Relaxed surfaces of LaRhPdSn2 (P21/m)

Miller indices refer to the conventional cell with roughly a = 4.7 Å, b = 4.7 Å, c = 10.4 Å, beta = 91.0°. A slab's termination, or an adsorbate's site, needn't be the most stable one. Unless it was free, the lattice is the bulk crystal's, which may come from another functional.

A (010) slab (6 La, 6 Pd, 6 Rh and 12 Sn atoms), relaxed in r2SCAN:
30
Lattice="4.6907 0 0 -0.3559 10.2458 0 0 0 27.2668" pbc="T T F"
Sn 0.237 4.921 7.524
Sn 3.282 1.303 7.606
Rh 2.535 3.789 8.121
La 2.949 7.727 8.133
Pd 0.941 0.143 8.16
Rh 1.013 6.294 9.768
Pd 2.989 10.173 9.992
La 1.057 2.468 10.071
Sn 3.336 5.101 10.218
Sn 0.685 8.852 10.335
Sn 3.472 1.319 12.367
Sn 0.98 5.157 12.351
Pd 1.139 0.017 12.609
Rh 3.339 3.896 12.555
La 3.188 7.709 12.597
La 1.147 2.537 14.67
Rh 0.995 6.35 14.711
Pd 3.196 10.228 14.658
Sn 3.355 5.089 14.915
Sn 0.862 8.927 14.9
Sn 3.65 1.394 16.932
Sn 0.998 5.145 17.049
La 3.278 7.778 17.196
Pd 1.346 0.072 17.275
Rh 3.322 3.951 17.499
La 1.386 2.519 19.134
Rh 1.8 6.457 19.146
Pd 3.394 10.103 19.107
Sn 4.098 5.324 19.742
Sn 1.053 8.943 19.661

A (011) slab (6 La, 6 Pd, 6 Rh and 12 Sn atoms), relaxed in r2SCAN with the first 12 atoms held:
30
Lattice="4.6907 0 0 -0.3559 11.2519 0 0 0 28.3627" pbc="T T F"
La 1.034 3.754 12.055
La 3.301 9.42 12.073
Pd 0.952 0.467 13.116
Sn 3.362 6.115 13.126
Rh 1.018 7.267 13.649
Sn 3.312 1.645 13.651
Rh 3.317 3.985 14.713
Sn 1.022 9.607 14.712
Sn 0.972 5.137 15.236
Pd 3.383 10.785 15.246
La 1.034 1.832 16.29
La 3.301 7.498 16.308
La 1.532 5.945 8.194
Sn 4.026 8.382 8.715
Sn 3.768 3.737 9.17
Pd 1.431 2.632 9.401
Rh 1.726 9.138 9.668
Rh 3.381 6.123 10.303
Sn 1.414 0.253 10.477
Pd 3.766 1.541 10.892
Sn 1.029 7.089 11.096
Sn 3.306 4.163 17.267
Pd 0.568 9.711 17.471
Sn 2.921 10.999 17.886
Rh 0.953 5.129 18.06
Rh 2.609 2.114 18.695
Pd 2.904 8.62 18.962
Sn 0.567 7.515 19.192
Sn 0.309 2.87 19.648
La 2.803 5.307 20.168
